Relaxed point defects in WSSe (P-6m2)

Each is one defect in a periodic cell, named by the atoms that it adds and removes. Nearby atoms may have rearranged, and its site needn't be the most stable one. Unless it was free, the lattice is the bulk crystal's, which may come from another functional.

W in place of one S atom (S17Se18W19, charge +1, atomic moments summing to 0.9 μB), loosely relaxed in r2SCAN+rVV10:
54
Lattice="9.6961 0 0 4.8481 8.3971 0 0 0 12.8261" pbc="T T T"
W 6.464 1.868 0.045
W 4.842 4.668 0.045
W 11.31 4.683 0.043
W 6.465 7.49 0.045
W 9.717 7.459 0.042
W 12.907 7.459 0.048
W 3.171 1.84 0.073
W 9.748 1.849 0.075
W 8.079 4.666 0.056
S 4.851 0.917 1.588
S 8.087 0.924 1.592
S 3.207 3.741 1.589
S 6.466 3.739 1.589
S 9.729 3.734 1.593
S 11.315 6.532 1.589
S 4.838 6.551 1.591
S 8.092 6.57 1.593
W 1.64 0.863 1.924
Se 3.21 1.854 4.641
Se 9.706 1.858 4.643
Se 6.459 7.476 4.647
Se 6.46 1.865 4.659
Se 4.844 4.663 4.658
Se 8.076 4.664 4.658
Se 11.307 4.671 4.656
Se 9.698 7.459 4.656
Se 12.919 7.46 4.657
W 4.847 0.933 6.335
W 8.085 0.933 6.337
W 3.228 3.736 6.336
W 6.465 3.737 6.343
W 9.705 3.737 6.339
W 4.846 6.538 6.339
W 8.087 6.54 6.34
W 11.316 6.537 6.346
W 1.616 0.937 6.356
Se 3.23 1.865 8.029
Se 6.458 1.86 8.027
Se 9.688 1.867 8.031
Se 4.84 4.663 8.028
Se 8.079 4.665 8.028
Se 11.309 4.661 8.033
Se 6.459 7.458 8.031
Se 9.691 7.464 8.033
Se 12.927 7.464 8.034
S 1.617 0.94 11.307
S 4.854 0.928 11.348
S 3.227 3.741 11.342
S 6.47 3.742 11.341
S 9.701 3.738 11.344
S 4.828 6.539 11.336
S 8.106 6.534 11.336
S 11.316 6.532 11.317
S 8.085 0.93 11.352

W in place of one S atom (S17Se18W19, charge -1, atomic moments summing to 2.6 μB), relaxed in r2SCAN+rVV10:
54
Lattice="9.6961 0 0 4.8481 8.3971 0 0 0 12.8261" pbc="T T T"
W 3.195 1.842 0.107
W 6.459 1.861 0.068
W 9.71 1.852 0.092
W 4.842 4.659 0.07
W 8.077 4.66 0.075
W 11.307 4.675 0.076
W 6.46 7.48 0.098
W 9.705 7.452 0.078
W 12.908 7.451 0.078
S 4.838 0.92 1.62
S 8.096 0.92 1.617
S 3.213 3.725 1.619
S 6.465 3.732 1.611
S 9.718 3.712 1.613
S 4.845 6.549 1.617
S 11.309 6.527 1.621
S 8.076 6.555 1.614
W 1.615 0.939 2.069
Se 3.211 1.854 4.657
Se 6.465 1.866 4.667
Se 9.717 1.853 4.656
Se 4.85 4.663 4.665
Se 8.082 4.665 4.665
Se 11.315 4.669 4.663
Se 6.464 7.487 4.653
Se 9.7 7.464 4.662
Se 12.93 7.464 4.661
W 1.622 0.937 6.38
W 4.851 0.935 6.352
W 8.09 0.934 6.352
W 3.235 3.736 6.351
W 6.471 3.738 6.355
W 9.71 3.737 6.352
W 4.855 6.539 6.351
W 8.089 6.542 6.352
W 11.322 6.539 6.353
Se 6.465 1.862 8.043
Se 4.847 4.665 8.043
Se 8.085 4.666 8.042
Se 11.314 4.665 8.046
Se 9.697 7.463 8.046
Se 12.934 7.463 8.046
Se 3.239 1.868 8.052
Se 9.691 1.869 8.052
Se 6.465 7.455 8.053
S 11.31 6.53 11.35
S 1.615 0.93 11.384
S 4.846 0.926 11.368
S 8.076 0.923 11.366
S 3.225 3.732 11.368
S 6.466 3.734 11.362
S 9.7 3.736 11.366
S 4.84 6.533 11.369
S 8.084 6.534 11.369

W in place of one Se atom (S18Se17W19, charge +4), loosely relaxed in r2SCAN+rVV10:
54
Lattice="9.6961 0 0 4.8481 8.3971 0 0 0 12.8261" pbc="T T T"
W 4.836 4.619 0.148
W 9.683 7.421 0.147
W 3.217 1.843 0.169
W 6.457 1.841 0.167
W 9.688 1.816 0.167
W 8.057 4.612 0.175
W 11.316 4.602 0.174
W 6.439 7.407 0.165
W 12.935 7.404 0.164
S 1.595 0.898 1.737
S 4.842 0.896 1.674
S 8.097 0.9 1.734
S 3.24 3.7 1.689
S 6.444 3.705 1.688
S 4.845 6.472 1.685
S 8.078 6.492 1.682
S 11.301 6.491 1.672
S 9.684 3.653 1.765
W 9.7 1.753 3.327
Se 3.204 1.921 4.575
Se 6.543 1.927 4.574
Se 8.108 4.646 4.574
Se 4.866 4.699 4.617
Se 11.315 4.673 4.575
Se 6.429 7.525 4.558
Se 9.689 7.503 4.551
Se 12.991 7.53 4.565
W 4.884 0.969 6.237
W 1.464 1.07 6.198
W 9.72 3.654 6.233
W 8.09 6.573 6.242
W 11.311 6.602 6.233
W 8.19 1.015 6.254
W 3.221 3.765 6.262
W 6.516 3.759 6.271
W 4.867 6.611 6.266
Se 3.198 1.872 7.895
Se 6.502 1.873 7.94
Se 4.865 4.705 7.943
Se 8.134 4.695 7.936
Se 11.278 4.7 7.919
Se 9.695 7.506 7.932
Se 12.914 7.532 7.933
Se 6.482 7.561 7.906
Se 9.702 1.905 8.028
S 4.843 0.903 11.446
S 3.217 3.691 11.432
S 6.466 3.69 11.432
S 4.842 6.495 11.426
S 8.067 6.479 11.445
S 11.311 6.477 11.446
S 1.608 0.89 11.461
S 8.075 0.889 11.462
S 9.688 3.686 11.471

W in place of one Se atom (S18Se17W19, charge +1, atomic moments summing to 0.9 μB), relaxed in r2SCAN+rVV10:
54
Lattice="9.6961 0 0 4.8481 8.3971 0 0 0 12.8261" pbc="T T T"
W 3.227 1.865 0.041
W 6.459 1.866 0.041
W 9.691 1.865 0.014
W 4.842 4.661 0.04
W 8.072 4.661 0.04
W 11.308 4.662 0.041
W 6.456 7.46 0.041
W 9.691 7.462 0.041
W 12.925 7.46 0.041
S 1.598 0.944 1.572
S 4.847 0.935 1.577
S 8.097 0.943 1.572
S 3.23 3.733 1.577
S 6.461 3.732 1.578
S 9.694 3.716 1.573
S 4.846 6.53 1.577
S 8.078 6.532 1.577
S 11.311 6.532 1.578
W 9.707 1.843 4.587
Se 3.197 1.875 4.691
Se 6.507 1.886 4.7
Se 8.085 4.614 4.675
Se 11.305 4.626 4.685
Se 4.847 4.662 4.673
Se 6.422 7.49 4.678
Se 9.7 7.465 4.667
Se 12.974 7.488 4.695
W 4.854 0.933 6.37
W 1.553 0.957 6.41
W 8.174 0.983 6.404
W 3.258 3.747 6.376
W 9.692 3.658 6.395
W 6.451 3.751 6.382
W 4.858 6.508 6.385
W 8.091 6.537 6.355
W 11.318 6.537 6.365
Se 9.695 7.459 8.042
Se 3.245 1.877 8.061
Se 6.447 1.873 8.062
Se 4.849 4.661 8.089
Se 8.07 4.672 8.064
Se 11.325 4.663 8.055
Se 6.471 7.438 8.073
Se 12.927 7.441 8.063
Se 9.696 1.862 8.188
S 1.623 0.928 11.321
S 4.847 0.935 11.327
S 8.07 0.929 11.321
S 3.229 3.733 11.326
S 6.461 3.733 11.325
S 9.694 3.743 11.321
S 4.846 6.531 11.326
S 8.078 6.532 11.328
S 11.311 6.532 11.327

One S vacancy (S37Se38W38, charge -2), relaxed in r2SCAN+rVV10:
113
Lattice="-11.3121 -8.3971 0 -12.9281 5.5981 0 -6.4641 0 -12.8261" pbc="T T T"
W -20.973 -6.519 -12.803
W -22.622 -3.721 -12.796
W -19.379 -3.72 -12.8
W -12.948 -3.73 -12.795
W -27.657 -0.893 -12.816
W -24.279 -0.926 -12.797
W -21.021 -0.919 -12.791
W -17.778 -0.915 -12.81
W -14.539 -0.914 -12.803
W -11.301 -0.922 -12.796
W -8.038 -0.925 -12.82
W -22.632 1.879 -12.795
W -19.392 1.884 -12.821
W -16.15 1.884 -12.825
W -12.908 1.881 -12.803
S -20.992 -4.66 -11.261
S -17.717 -4.66 -11.255
S -14.617 -4.675 -11.254
S -24.254 -4.644 -11.273
S -25.993 -1.854 -11.301
S -22.651 -1.856 -11.256
S -19.39 -1.852 -11.262
S -12.929 -1.858 -11.26
S -16.161 -1.844 -11.275
S -9.667 -1.84 -11.27
S -24.26 0.935 -11.256
S -11.282 0.946 -11.262
S -21.006 0.96 -11.26
S -17.774 0.958 -11.283
S -14.536 0.959 -11.27
S -7.946 0.971 -11.308
S -19.311 3.803 -11.311
S -16.198 3.788 -11.295
Se -17.77 -6.528 -8.1
Se -14.548 -6.529 -8.098
Se -25.859 -3.728 -8.103
Se -22.624 -3.729 -8.101
Se -19.389 -3.73 -8.101
Se -16.16 -3.729 -8.097
Se -12.93 -3.73 -8.101
Se -9.695 -3.729 -8.103
Se -24.243 -0.931 -8.102
Se -21.008 -0.93 -8.102
Se -17.775 -0.93 -8.099
Se -14.545 -0.93 -8.1
Se -11.312 -0.93 -8.103
Se -8.076 -0.928 -8.105
Se -19.39 1.871 -8.102
Se -16.161 1.87 -8.101
Se -12.929 1.869 -8.101
Se -9.692 1.87 -8.103
Se -17.774 4.674 -8.101
W -16.159 -7.46 -6.403
W -21.006 -4.661 -6.412
W -17.774 -4.662 -6.409
W -14.545 -4.662 -6.408
W -11.311 -4.661 -6.412
W -25.857 -1.863 -6.41
W -22.624 -1.862 -6.412
W -19.391 -1.863 -6.41
W -16.16 -1.864 -6.407
W -12.927 -1.863 -6.412
W -9.694 -1.862 -6.414
W -6.462 -1.861 -6.413
W -21.007 0.937 -6.413
W -17.776 0.936 -6.41
W -14.544 0.937 -6.411
W -11.31 0.936 -6.414
W -8.076 0.937 -6.412
W -16.16 3.737 -6.411
W -12.929 3.736 -6.412
Se -17.777 -6.527 -4.717
Se -14.541 -6.527 -4.715
Se -11.311 -6.527 -4.721
Se -22.624 -3.729 -4.723
Se -19.392 -3.727 -4.719
Se -16.16 -3.729 -4.716
Se -12.927 -3.728 -4.72
Se -9.694 -3.727 -4.724
Se -21.009 -0.929 -4.721
Se -17.778 -0.93 -4.717
Se -14.543 -0.929 -4.72
Se -11.31 -0.929 -4.724
Se -8.079 -0.93 -4.723
Se -4.847 -0.932 -4.718
Se -19.393 1.87 -4.721
Se -16.16 1.87 -4.72
Se -12.926 1.869 -4.723
Se -9.695 1.868 -4.723
Se -14.543 4.668 -4.72
S -11.321 -4.632 -1.552
S -22.637 -1.88 -1.604
S -12.935 3.721 -1.561
S -9.664 3.706 -1.58
S -12.876 -7.433 -1.514
S -17.764 -4.651 -1.521
S -14.534 -4.656 -1.504
S -8.084 -4.665 -1.531
S -16.183 -1.852 -1.502
S -12.942 -1.852 -1.509
S -6.458 -1.862 -1.506
S -19.456 -1.832 -1.503
S -9.693 -1.83 -1.531
S -17.794 0.936 -1.499
S -14.558 0.939 -1.511
S -11.312 0.943 -1.526
S -8.059 0.943 -1.521
S -4.821 0.944 -1.511
S -16.152 3.745 -1.511
W -11.268 4.659 -0.113
W -11.171 -6.443 -0.026
W -19.422 -3.746 -0.003
W -9.703 -3.702 -0.003

One W vacancy (S38Se38W37, charge -4), loosely relaxed in r2SCAN+rVV10:
113
Lattice="-11.3121 -8.3971 0 -12.9281 5.5981 0 -6.4641 0 -12.8261" pbc="T T T"
W -17.778 -6.536 -12.824
W -16.16 -3.74 -12.825
W -27.473 -0.931 -12.824
W -24.239 -0.937 -12.824
W -8.078 -0.932 -12.825
W -19.39 1.869 -12.824
W -17.778 4.663 -12.824
S -16.159 -7.466 -11.282
S -24.239 -4.668 -11.287
S -21.008 -4.67 -11.288
S -17.777 -4.673 -11.278
S -14.541 -4.671 -11.278
S -25.859 -1.868 -11.283
S -22.623 -1.872 -11.287
S -19.392 -1.87 -11.288
S -16.156 -1.87 -11.286
S -12.926 -1.867 -11.287
S -9.695 -1.868 -11.285
S -24.238 0.932 -11.287
S -21.007 0.932 -11.287
S -17.772 0.93 -11.285
S -14.542 0.933 -11.286
S -11.31 0.931 -11.287
S -8.076 0.932 -11.278
S -19.388 3.733 -11.278
S -16.159 3.732 -11.283
Se -14.545 -6.555 -8.084
Se -17.784 -6.535 -8.079
Se -25.85 -3.744 -8.114
Se -22.634 -3.729 -8.103
Se -19.42 -3.72 -8.123
Se -12.884 -3.722 -8.131
Se -9.67 -3.734 -8.105
Se -17.762 -0.951 -8.095
Se -14.543 -0.96 -8.103
Se -24.233 -0.93 -8.111
Se -21.003 -0.927 -8.102
Se -11.292 -0.935 -8.101
Se -8.054 -0.928 -8.092
Se -19.372 1.874 -8.116
Se -16.159 1.872 -8.102
Se -12.93 1.85 -8.102
Se -9.697 1.877 -8.112
Se -17.77 4.771 -8.059
Se -16.15 -3.832 -8.04
W -21.011 -4.652 -6.414
W -17.89 -4.706 -6.414
W -14.406 -4.716 -6.415
W -11.297 -4.652 -6.416
W -25.812 -1.91 -6.421
W -22.621 -1.855 -6.414
W -19.397 -1.87 -6.413
W -16.147 -1.897 -6.415
W -12.909 -1.874 -6.416
W -9.676 -1.876 -6.415
W -6.439 -1.875 -6.416
W -20.98 0.936 -6.413
W -17.772 0.934 -6.415
W -14.547 0.909 -6.416
W -11.304 0.937 -6.416
W -8.127 0.917 -6.41
W -16.136 3.745 -6.417
W -12.933 3.72 -6.416
Se -14.563 -6.56 -4.774
Se -16.148 -3.832 -4.789
Se -4.836 -0.818 -4.779
Se -17.8 -6.532 -4.728
Se -11.31 -6.528 -4.723
Se -22.636 -3.729 -4.727
Se -19.419 -3.72 -4.704
Se -12.884 -3.723 -4.7
Se -9.672 -3.735 -4.724
Se -17.761 -0.951 -4.734
Se -14.543 -0.959 -4.727
Se -21.004 -0.927 -4.725
Se -11.292 -0.934 -4.729
Se -8.054 -0.931 -4.733
Se -19.37 1.875 -4.713
Se -16.158 1.875 -4.729
Se -12.93 1.851 -4.73
Se -9.702 1.878 -4.715
Se -14.54 4.656 -4.722
S -17.776 -4.673 -1.552
S -12.927 -7.466 -1.546
S -14.541 -4.674 -1.548
S -11.311 -4.67 -1.542
S -8.08 -4.667 -1.541
S -22.624 -1.869 -1.54
S -19.393 -1.866 -1.54
S -16.16 -1.871 -1.545
S -12.928 -1.872 -1.54
S -9.693 -1.871 -1.54
S -6.459 -1.867 -1.547
S -17.776 0.931 -1.542
S -14.54 0.932 -1.541
S -11.311 0.931 -1.54
S -8.077 0.933 -1.549
S -4.846 0.93 -1.543
S -16.161 3.734 -1.547
S -12.928 3.732 -1.543
S -9.696 3.73 -1.541
W -14.538 -6.537 -0.001
W -19.389 -3.736 -0.006
W -16.162 -3.737 -0.004
W -12.927 -3.738 0
W -6.466 -3.733 -0.001
W -14.545 -0.936 -0.002
W -11.31 -0.937 -0.002
W -8.075 -0.931 -0.001
W -4.847 -0.935 -0.002
W -16.158 1.868 -0.005
W -9.693 1.864 -0.001
W -6.465 1.864 -0.003

One Se vacancy (S38Se37W38, charge -2), relaxed in r2SCAN+rVV10:
113
Lattice="-11.3121 -8.3971 0 -12.9281 5.5981 0 -6.4641 0 -12.8261" pbc="T T T"
S -16.162 -7.458 -11.295
S -24.239 -4.663 -11.288
S -21.006 -4.664 -11.289
S -17.775 -4.67 -11.295
S -14.545 -4.664 -11.294
S -25.859 -1.861 -11.29
S -22.623 -1.864 -11.292
S -19.392 -1.868 -11.29
S -16.159 -1.869 -11.292
S -12.927 -1.866 -11.29
S -9.692 -1.863 -11.291
S -24.239 0.934 -11.293
S -21.008 0.936 -11.292
S -17.776 0.934 -11.289
S -14.545 0.935 -11.288
S -11.308 0.936 -11.286
S -8.075 0.938 -11.293
S -19.392 3.737 -11.291
S -16.162 3.739 -11.289
Se -14.631 -6.51 -8.112
Se -19.324 -3.846 -8.084
Se -16.198 -3.834 -8.105
Se -25.865 -3.718 -8.132
Se -22.594 -3.744 -8.122
Se -12.944 -3.737 -8.121
Se -9.68 -3.708 -8.132
Se -24.255 -0.927 -8.134
Se -20.994 -0.948 -8.139
Se -17.78 -0.945 -8.139
Se -14.554 -0.944 -8.143
Se -11.299 -0.924 -8.129
Se -8.041 -0.806 -8.075
Se -19.391 1.916 -8.118
Se -16.174 1.895 -8.143
Se -12.91 1.87 -8.135
Se -9.599 1.868 -8.101
Se -17.823 4.804 -8.078
W -22.621 -1.862 -6.451
W -16.167 -1.885 -6.452
W -21 0.932 -6.451
W -17.774 0.939 -6.454
W -14.551 0.936 -6.461
W -17.735 -4.839 -6.378
W -20.996 -4.693 -6.409
W -14.546 -4.676 -6.411
W -11.306 -4.653 -6.448
W -25.876 -1.851 -6.443
W -19.381 -1.886 -6.448
W -12.93 -1.859 -6.449
W -9.686 -1.845 -6.433
W -6.471 -1.813 -6.412
W -11.292 0.941 -6.439
W -12.922 3.741 -6.449
W -16.169 3.756 -6.444
W -16.216 -7.332 -6.348
W -8.041 1.013 -6.318
Se -11.312 -6.525 -4.763
Se -22.623 -3.723 -4.751
Se -12.919 -3.719 -4.75
Se -9.685 -3.728 -4.761
Se -20.997 -0.941 -4.765
Se -17.776 -0.936 -4.773
Se -14.555 -0.93 -4.767
Se -11.315 -0.928 -4.756
Se -19.386 1.879 -4.763
Se -16.162 1.877 -4.768
Se -12.935 1.867 -4.769
Se -14.546 4.671 -4.765
Se -14.535 -6.535 -4.708
Se -19.355 -3.75 -4.745
Se -16.185 -3.74 -4.738
Se -8.094 -0.918 -4.712
Se -4.836 -0.896 -4.734
Se -9.715 1.862 -4.694
Se -17.782 -6.547 -4.566
S -12.929 -7.462 -1.548
S -17.776 -4.663 -1.537
S -14.545 -4.662 -1.543
S -11.312 -4.662 -1.548
S -8.08 -4.662 -1.546
S -22.621 -1.866 -1.548
S -19.393 -1.866 -1.546
S -16.158 -1.866 -1.542
S -12.928 -1.863 -1.543
S -9.695 -1.863 -1.542
S -6.462 -1.863 -1.539
S -17.775 0.933 -1.544
S -14.544 0.935 -1.542
S -11.312 0.934 -1.541
S -8.082 0.935 -1.535
S -4.846 0.935 -1.539
S -16.159 3.736 -1.543
S -12.928 3.733 -1.544
S -9.695 3.735 -1.541
W -14.543 -6.526 -0.003
W -11.312 -6.53 -0.013
W -19.393 -3.726 -0.001
W -16.158 -3.73 -0.001
W -12.929 -3.732 -0.005
W -9.697 -3.732 -0.007
W -6.465 -3.732 -0.005
W -21.008 -0.928 -0.008
W -17.777 -0.933 -0.005
W -14.543 -0.93 -0.004
W -11.313 -0.932 -0.002
W -8.08 -0.93 0
W -4.846 -0.928 -0.002
W -1.615 -0.926 -0.005
W -16.161 1.87 -0.005
W -12.928 1.869 -0.003
W -9.698 1.871 0
W -6.462 1.867 0
W -11.313 4.669 -0.005
